Relaxed structures: Hf3Co

In Hf3Co, every Co atom was replaced by Ni or Pt. Each began in the structure of Hf3Co, and the atoms and the lattice relaxed within its symmetry.

Hf3Ni (Cmcm), relaxed in PBEsol:
{"group": "Cmcm", "cell": {"a": 3.166, "b": 10.642, "c": 8.848}, "sites": [["Hf", "4c", 0, 0.0742, 0.75], ["Hf", "8f", 0, 0.3668, 0.5517], ["Ni", "4c", 0, 0.2292, 0.25]]}

Hf3Pt (Cmcm), held on the lattice of Hf3Co, relaxed in r2SCAN:
{"group": "Cmcm", "cell": {"a": 3.221, "b": 10.813, "c": 8.779}, "sites": [["Hf", "4c", 0, 0.0617, 0.75], ["Hf", "8f", 0, 0.37, 0.5431], ["Pt", "4c", 0, 0.2316, 0.25]]}

Hf3Pt (Cmcm), held on the lattice of Hf3Co, relaxed in PBEsol:
{"group": "Cmcm", "cell": {"a": 3.191, "b": 10.642, "c": 8.706}, "sites": [["Hf", "4c", 0, 0.0601, 0.75], ["Hf", "8f", 0, 0.3696, 0.54], ["Pt", "4c", 0, 0.2305, 0.25]]}
